Relaxed structures from a DFT study of the As vacancy at the Ga core of the 30° Shockley partial in GaAs (F-43m)

They can include metastable forms and reference structures, such as a clean host or a free molecule. Learned potentials proposed many of the starting structures, and made any amorphous part.

The defect in the perfect supercell (As287Ga288, charge -3), relaxed in r2SCAN:
575
Lattice="20.8284 -19.6372 0 20.8284 19.6372 0 0 0 16.0337" pbc="T T T"
As 20.819 -17.188 0.005
Ga 23.13 -16.363 0.001
As 16.201 -13.91 0.005
As 23.143 -13.907 -0.001
Ga 18.511 -13.094 0.002
As 11.572 -10.637 0.005
As 18.515 -10.637 0.001
Ga 13.885 -9.82 0.003
As 13.885 -7.362 0.001
Ga 9.255 -6.542 0.004
Ga 16.2 -6.544 -0.001
As 9.253 -4.086 0.003
As 37.039 -4.107 0.045
Ga 4.615 -3.272 0.006
Ga 11.567 -3.265 0
As 4.621 -0.815 0.005
As 32.398 -0.783 0.011
As 39.322 -0.831 0.009
Ga 6.934 0.009 0.001
Ga 41.627 -0.01 0.007
As 27.778 2.447 0.001
As 6.941 2.465 -0.002
As 34.721 2.458 0.01
Ga 30.096 3.264 0.004
Ga 37.023 3.268 0.004
As 23.147 5.725 -0.001
As 30.087 5.726 0.006
Ga 25.463 6.542 0.002
Ga 32.402 6.54 0.006
As 25.459 8.999 0.003
Ga 20.823 9.821 0.001
Ga 27.772 9.819 0.005
As 20.824 12.274 0.002
As 27.77 12.276 0.005
Ga 16.169 13.094 0.029
Ga 23.133 13.091 0.005
As 23.133 15.547 0.009
Ga 18.492 16.349 0.021
As 33.524 -4.028 1.835
Ga 33.598 -6.474 1.907
Ga 29.027 -3.29 1.913
Ga 19.659 -16.372 2.01
As 19.67 -13.912 2.007
As 26.617 -13.899 1.999
Ga 15.042 -13.096 2.009
Ga 21.983 -13.09 2.003
As 15.043 -10.637 2.008
As 21.992 -10.633 2
As 28.942 -10.615 1.987
Ga 10.415 -9.819 2.01
Ga 17.356 -9.819 2.005
Ga 24.31 -9.81 1.994
Ga 31.259 -9.769 1.975
As 10.414 -7.362 2.008
As 17.357 -7.363 2.003
As 24.32 -7.356 1.991
As 31.27 -7.324 1.954
Ga 12.727 -6.542 2.006
Ga 19.674 -6.546 2
Ga 26.647 -6.534 1.973
As 5.78 -4.088 2.011
As 12.725 -4.086 2.004
As 19.672 -4.09 2.001
As 26.667 -4.081 1.977
Ga 8.093 -3.267 2.007
Ga 15.04 -3.267 2.001
Ga 21.991 -3.276 2
Ga 35.853 -3.317 2.025
As 1.146 -0.821 2.011
As 8.095 -0.811 2.005
As 15.041 -0.812 2
As 21.992 -0.82 2
As 28.945 -0.826 1.997
As 35.857 -0.838 2.002
Ga 3.456 0.001 2.009
Ga 10.409 0.013 2.002
Ga 17.358 0.006 1.999
Ga 24.314 -0.007 1.998
Ga 31.259 -0.001 2.004
Ga 38.158 -0.021 2.013
As 38.179 2.445 2.011
As 3.466 2.458 2.006
As 10.413 2.468 1.998
As 17.358 2.46 1.996
As 24.307 2.45 2.003
As 31.243 2.461 2.018
Ga 5.78 3.284 2.002
Ga 12.727 3.296 1.995
Ga 19.676 3.275 1.999
Ga 26.627 3.264 2.005
Ga 33.561 3.263 2.011
As 12.728 5.75 1.988
As 19.674 5.728 1.999
As 26.619 5.723 2.007
As 33.557 5.725 2.013
Ga 21.989 6.545 2.003
Ga 28.934 6.542 2.011
Ga 8.104 6.571 1.993
Ga 15.039 6.587 1.983
As 15.032 9.041 1.96
As 21.988 8.999 2.004
As 28.93 9.001 2.01
Ga 17.357 9.821 2.006
Ga 24.3 9.818 2.008
As 17.362 12.261 2.01
As 24.299 12.274 2.009
Ga 19.664 13.089 2.01
Ga 26.611 13.093 2.01
As 19.673 15.542 2.025
Ga 21.976 16.358 2.022
Ga 32.449 -3.296 3.927
As 13.879 12.302 3.95
As 20.822 -17.186 4.015
Ga 23.133 -16.364 4.011
As 16.198 -13.915 4.014
As 23.142 -13.908 4.008
Ga 18.51 -13.096 4.011
Ga 25.457 -13.083 4.003
As 11.572 -10.638 4.015
As 18.515 -10.638 4.008
As 25.464 -10.63 4
Ga 13.885 -9.82 4.012
Ga 20.831 -9.818 4.004
Ga 27.783 -9.803 3.992
As 13.884 -7.362 4.01
As 20.836 -7.362 4.002
As 27.79 -7.352 3.988
Ga 9.256 -6.543 4.013
Ga 16.199 -6.544 4.007
Ga 23.157 -6.545 3.995
Ga 30.118 -6.535 3.967
As 9.253 -4.086 4.012
As 16.197 -4.088 4.006
As 23.163 -4.09 3.996
As 30.112 -4.083 3.975
As 37.02 -4.092 4.044
Ga 4.622 -3.271 4.019
Ga 11.567 -3.266 4.009
Ga 18.513 -3.272 4.003
Ga 25.495 -3.282 3.983
As 4.621 -0.815 4.013
As 11.568 -0.81 4.006
As 18.516 -0.817 4.002
As 25.469 -0.824 4.003
As 32.405 -0.83 4.013
As 39.331 -0.824 4.02
Ga 6.934 0.008 4.01
Ga 13.883 0.012 4.003
Ga 20.836 -0.002 4.003
Ga 27.793 -0.017 4
Ga 34.72 -0.023 4.009
Ga 41.64 -0.008 4.017
As 27.78 2.446 4.011
As 34.713 2.443 4.019
As 6.94 2.463 4.007
As 13.883 2.466 3.999
As 20.833 2.453 4.003
Ga 9.254 3.289 4.003
Ga 16.199 3.289 3.997
Ga 23.152 3.268 4.006
Ga 30.096 3.269 4.021
Ga 37.023 3.26 4.015
As 9.259 5.742 3.999
As 16.197 5.742 3.988
As 23.148 5.724 4.007
As 30.087 5.729 4.021
Ga 18.517 6.547 4.005
Ga 25.464 6.542 4.011
Ga 32.403 6.54 4.018
Ga 11.574 6.573 3.994
As 11.576 9.023 3.985
As 18.518 8.995 4.008
As 25.46 8.998 4.012
Ga 20.829 9.818 4.01
Ga 27.774 9.817 4.015
Ga 13.892 9.853 3.977
As 20.831 12.271 4.013
As 27.772 12.274 4.014
Ga 16.198 13.093 4.006
Ga 23.14 13.09 4.016
As 23.142 15.546 4.025
Ga 18.499 16.354 4.026
Ga 19.659 -16.374 6.02
As 19.667 -13.915 6.016
As 26.614 -13.904 6.009
Ga 15.04 -13.101 6.02
Ga 21.98 -13.093 6.012
As 15.042 -10.641 6.016
As 21.987 -10.637 6.01
As 28.934 -10.626 6.001
Ga 10.415 -9.821 6.02
Ga 17.355 -9.822 6.013
Ga 24.304 -9.815 6.005
Ga 31.254 -9.798 5.995
As 10.413 -7.363 6.018
As 17.357 -7.364 6.01
As 24.309 -7.361 6.003
As 31.251 -7.35 5.991
Ga 12.727 -6.543 6.015
Ga 19.675 -6.547 6.006
Ga 26.633 -6.545 5.996
Ga 33.574 -6.532 5.972
As 5.781 -4.087 6.023
As 12.725 -4.087 6.013
As 19.674 -4.091 6.004
As 26.633 -4.091 6
As 33.544 -4.083 6.012
Ga 8.094 -3.267 6.018
Ga 15.04 -3.267 6.01
Ga 21.995 -3.277 5.998
Ga 28.965 -3.287 5.993
As 1.145 -0.821 6.024
As 8.094 -0.812 6.015
As 15.041 -0.812 6.008
As 21.992 -0.821 6.007
As 28.94 -0.828 6.012
As 35.86 -0.832 6.034
Ga 3.457 -0.001 6.019
Ga 10.409 0.011 6.011
Ga 17.358 0.004 6.005
Ga 24.314 -0.009 6.009
Ga 31.267 -0.032 6.032
Ga 38.169 -0.02 6.029
As 24.307 2.449 6.011
As 31.247 2.435 6.024
As 38.177 2.443 6.024
As 3.465 2.455 6.016
As 10.412 2.465 6.008
As 17.358 2.458 6
Ga 5.778 3.28 6.012
Ga 12.727 3.289 6.005
Ga 19.676 3.271 6.008
Ga 26.627 3.262 6.015
Ga 33.561 3.252 6.028
As 12.728 5.741 6
As 19.676 5.723 6.008
As 26.619 5.721 6.017
As 33.556 5.716 6.022
Ga 21.99 6.543 6.011
Ga 28.935 6.539 6.026
Ga 8.101 6.561 6.005
Ga 15.045 6.563 5.996
As 15.041 9.013 5.988
As 21.99 8.997 6.013
As 28.93 8.998 6.022
Ga 17.358 9.823 6.009
Ga 24.302 9.817 6.016
As 17.357 12.273 6.012
As 24.304 12.273 6.018
Ga 19.667 13.09 6.016
Ga 26.613 13.094 6.018
As 19.659 15.544 6.036
Ga 21.969 16.358 6.029
Ga 35.863 -3.295 6.052
As 20.817 -17.191 8.026
Ga 23.128 -16.369 8.021
As 16.195 -13.922 8.025
As 23.138 -13.912 8.017
Ga 18.506 -13.101 8.022
Ga 25.453 -13.088 8.014
As 11.571 -10.645 8.024
As 18.511 -10.642 8.018
As 25.459 -10.635 8.011
Ga 13.884 -9.824 8.021
Ga 20.826 -9.822 8.014
Ga 27.778 -9.811 8.01
As 13.885 -7.365 8.018
As 20.829 -7.366 8.011
As 27.78 -7.361 8.005
Ga 9.255 -6.542 8.021
Ga 16.2 -6.546 8.015
Ga 23.148 -6.549 8.008
Ga 30.107 -6.546 8.016
As 9.255 -4.086 8.021
As 16.199 -4.089 8.013
As 23.142 -4.094 8.004
As 30.097 -4.094 8.012
Ga 4.612 -3.272 8.027
Ga 11.568 -3.266 8.018
Ga 18.517 -3.272 8.01
Ga 25.464 -3.283 8.004
As 4.618 -0.817 8.024
As 11.568 -0.811 8.015
As 18.515 -0.817 8.01
As 25.468 -0.825 8.013
As 32.4 -0.848 8.05
As 39.323 -0.831 8.04
Ga 6.932 0.005 8.02
Ga 13.883 0.01 8.012
Ga 20.835 -0.004 8.011
Ga 27.794 -0.016 8.025
Ga 41.632 -0.013 8.03
As 27.78 2.443 8.02
As 34.708 2.431 8.037
As 6.938 2.46 8.017
As 13.884 2.464 8.01
As 20.832 2.451 8.013
Ga 30.106 3.238 8.041
Ga 9.252 3.285 8.013
Ga 16.202 3.279 8.005
Ga 23.15 3.267 8.015
Ga 37.017 3.253 8.033
As 9.257 5.737 8.01
As 16.203 5.729 7.999
As 23.146 5.723 8.016
As 30.09 5.707 8.029
Ga 18.518 6.548 8.01
Ga 25.462 6.541 8.02
Ga 32.402 6.53 8.029
Ga 11.573 6.564 8.007
As 11.573 9.012 8.004
As 18.518 8.998 8.012
As 25.459 8.998 8.021
Ga 13.891 9.835 7.998
Ga 20.829 9.819 8.016
Ga 27.771 9.821 8.022
As 13.883 12.28 7.979
As 20.834 12.272 8.018
As 27.771 12.277 8.023
Ga 16.198 13.091 8.018
Ga 23.141 13.091 8.02
As 23.127 15.546 8.036
Ga 18.483 16.346 8.048
As 36.998 -4.096 8.074
Ga 32.437 -3.314 8.098
Ga 34.714 -0.037 8.058
Ga 19.649 -16.382 10.031
As 19.662 -13.921 10.026
As 26.611 -13.907 10.018
Ga 15.037 -13.108 10.031
Ga 21.975 -13.098 10.022
As 15.04 -10.646 10.026
As 21.982 -10.642 10.019
As 28.933 -10.628 10.014
Ga 10.415 -9.82 10.025
Ga 17.353 -9.825 10.023
Ga 24.299 -9.82 10.016
Ga 31.252 -9.787 10.012
As 10.414 -7.362 10.024
As 17.355 -7.367 10.02
As 24.301 -7.367 10.012
As 31.255 -7.346 10.023
Ga 12.728 -6.543 10.022
Ga 19.672 -6.548 10.016
Ga 26.623 -6.549 10.014
Ga 33.592 -6.516 9.999
As 5.78 -4.088 10.029
As 12.727 -4.086 10.021
As 19.671 -4.092 10.015
As 26.608 -4.096 10.007
Ga 8.092 -3.268 10.025
Ga 15.042 -3.267 10.018
Ga 21.991 -3.278 10.014
Ga 28.936 -3.29 10.022
As 1.137 -0.825 10.037
As 8.094 -0.812 10.024
As 15.042 -0.812 10.017
As 21.991 -0.822 10.016
As 28.94 -0.833 10.028
Ga 3.449 -0.004 10.029
Ga 10.409 0.011 10.02
Ga 17.359 0.005 10.015
Ga 24.312 -0.01 10.018
Ga 38.143 -0.035 10.05
As 24.306 2.448 10.019
As 31.25 2.399 10.048
As 38.169 2.431 10.037
As 3.461 2.452 10.026
As 10.411 2.464 10.018
As 17.357 2.459 10.014
Ga 5.775 3.277 10.021
Ga 12.726 3.29 10.015
Ga 19.675 3.274 10.016
Ga 26.625 3.262 10.025
As 12.729 5.741 10.013
As 19.673 5.727 10.017
As 26.618 5.721 10.023
As 33.555 5.704 10.034
Ga 21.988 6.545 10.02
Ga 28.933 6.542 10.024
Ga 8.099 6.56 10.015
Ga 15.049 6.556 10.002
As 15.048 8.999 9.999
As 21.987 8.999 10.022
As 28.929 9.001 10.024
Ga 17.358 9.826 10.015
Ga 24.299 9.818 10.024
As 17.37 12.272 10.015
As 24.298 12.274 10.027
Ga 19.668 13.091 10.018
Ga 26.609 13.094 10.027
Ga 21.944 16.356 10.041
Ga 35.817 -3.338 10.117
As 35.842 -0.86 10.07
Ga 31.29 -0.09 10.111
Ga 33.555 3.236 10.051
As 19.629 15.543 10.064
As 33.487 -4.083 10.19
As 20.81 -17.199 12.034
Ga 23.122 -16.374 12.03
As 16.191 -13.933 12.034
As 23.134 -13.918 12.026
Ga 18.501 -13.106 12.031
Ga 25.448 -13.092 12.024
As 11.571 -10.638 12.029
As 18.509 -10.646 12.027
As 25.453 -10.643 12.02
Ga 13.885 -9.82 12.028
Ga 20.824 -9.824 12.024
Ga 27.77 -9.815 12.021
As 13.885 -7.363 12.026
As 20.828 -7.367 12.021
As 27.768 -7.374 12.015
Ga 9.255 -6.543 12.029
Ga 16.2 -6.544 12.024
Ga 23.147 -6.549 12.019
As 9.254 -4.086 12.028
As 16.199 -4.088 12.022
As 23.144 -4.094 12.018
As 30.052 -4.104 12.015
Ga 4.614 -3.272 12.032
Ga 11.568 -3.266 12.025
Ga 18.516 -3.272 12.02
Ga 25.467 -3.282 12.021
As 4.619 -0.816 12.031
As 11.569 -0.81 12.024
As 18.516 -0.816 12.02
As 25.465 -0.824 12.022
Ga 6.932 0.007 12.028
Ga 13.884 0.011 12.021
Ga 20.835 -0.002 12.02
Ga 27.794 -0.021 12.038
Ga 41.613 -0.023 12.042
As 27.779 2.444 12.027
As 34.701 2.396 12.05
As 6.938 2.462 12.025
As 13.885 2.465 12.019
As 20.832 2.453 12.021
Ga 37.003 3.237 12.047
Ga 9.252 3.289 12.022
Ga 16.201 3.286 12.018
Ga 23.151 3.268 12.024
Ga 30.096 3.267 12.028
As 9.258 5.741 12.019
As 16.198 5.738 12.016
As 23.146 5.724 12.024
As 30.085 5.727 12.027
Ga 25.462 6.542 12.027
Ga 32.401 6.539 12.032
Ga 11.571 6.578 12.017
Ga 18.514 6.555 12.021
As 11.576 9.023 12.015
As 18.513 9.004 12.024
As 25.458 8.999 12.028
Ga 13.894 9.841 12.002
Ga 20.824 9.823 12.025
Ga 27.771 9.818 12.029
As 13.905 12.264 11.978
As 20.822 12.275 12.031
As 27.77 12.275 12.03
Ga 16.187 13.118 11.995
Ga 23.131 13.09 12.032
As 23.131 15.545 12.036
Ga 30.084 -6.54 12.052
As 32.404 -1.017 12.099
As 39.305 -0.846 12.053
Ga 34.669 -0.091 12.11
Ga 18.391 16.328 12.071
As 36.891 -4.086 12.187
Ga 32.447 -3.641 12.611
Ga 33.734 -5.896 13.745
Ga 19.635 -16.396 14.036
As 19.659 -13.93 14.033
As 26.624 -13.893 14.025
Ga 15.04 -13.098 14.035
Ga 21.972 -13.101 14.029
As 15.042 -10.639 14.032
As 21.982 -10.644 14.027
As 28.968 -10.593 14.015
Ga 10.415 -9.819 14.034
Ga 17.355 -9.821 14.03
Ga 24.299 -9.819 14.024
Ga 31.287 -9.686 14.009
As 10.414 -7.362 14.033
As 17.357 -7.364 14.028
As 24.302 -7.366 14.023
As 31.412 -7.23 13.986
Ga 12.727 -6.543 14.031
Ga 19.673 -6.546 14.025
Ga 26.624 -6.545 14.02
As 5.78 -4.088 14.035
As 12.726 -4.086 14.03
As 19.672 -4.091 14.025
As 26.608 -4.092 14.029
Ga 8.092 -3.267 14.032
Ga 15.042 -3.267 14.027
Ga 21.991 -3.276 14.024
Ga 28.944 -3.314 14.037
As 1.143 -0.823 14.04
As 8.095 -0.812 14.031
As 15.042 -0.812 14.025
As 21.99 -0.82 14.025
As 28.952 -0.836 14.029
Ga 38.074 -0.089 14.05
Ga 3.453 0 14.035
Ga 10.409 0.012 14.028
Ga 17.359 0.006 14.024
Ga 24.312 -0.009 14.027
Ga 31.285 -0.003 14.022
As 24.307 2.45 14.028
As 38.156 2.399 14.044
As 3.467 2.458 14.033
As 10.413 2.466 14.025
As 17.358 2.46 14.023
As 31.239 2.458 14.028
Ga 5.781 3.288 14.029
Ga 12.727 3.294 14.023
Ga 19.676 3.276 14.025
Ga 26.627 3.264 14.029
Ga 33.557 3.26 14.038
As 12.73 5.745 14.019
As 19.673 5.728 14.025
As 26.618 5.723 14.031
As 33.556 5.723 14.036
Ga 21.988 6.547 14.028
Ga 28.933 6.542 14.034
Ga 8.113 6.589 14.022
Ga 15.044 6.576 14.021
As 15.04 9.022 14.017
As 21.985 9.001 14.03
As 28.929 9.001 14.034
Ga 17.351 9.846 14.024
Ga 24.298 9.818 14.033
As 17.335 12.288 14.029
As 24.298 12.274 14.035
Ga 19.643 13.089 14.036
Ga 26.609 13.093 14.034
As 19.649 15.542 14.042
Ga 21.956 16.356 14.038
As 35.8 -1.024 14.072
Ga 35.316 -3.655 14.309
Ga 32.76 -3.194 15.446
Ga 30.154 -6.475 15.948
As 13.834 12.4 15.87
Ga 25.459 -13.078 16.027
As 25.472 -10.624 16.024
Ga 20.829 -9.819 16.031
Ga 27.793 -9.785 16.011
As 20.831 -7.363 16.03
As 27.821 -7.335 16.008
Ga 23.149 -6.546 16.027
As 16.199 -4.088 16.031
As 23.143 -4.092 16.031
As 30.273 -4.03 15.96
Ga 18.516 -3.271 16.029
Ga 25.465 -3.282 16.03
As 11.568 -0.81 16.032
As 18.516 -0.816 16.028
As 25.469 -0.823 16.03
Ga 13.884 0.012 16.029
Ga 20.835 -0.002 16.029
Ga 27.798 -0.015 16.02
Ga 34.705 -0.004 16.007
As 13.885 2.466 16.026
As 20.833 2.453 16.029
Ga 9.255 3.295 16.028
Ga 16.201 3.287 16.027
Ga 23.152 3.269 16.031
As 9.264 5.749 16.024
As 16.2 5.739 16.023
Ga 11.577 6.594 16.016
Ga 18.516 6.556 16.028
As 11.584 9.044 16.005
As 18.512 9.005 16.028
Ga 13.878 9.947 15.987
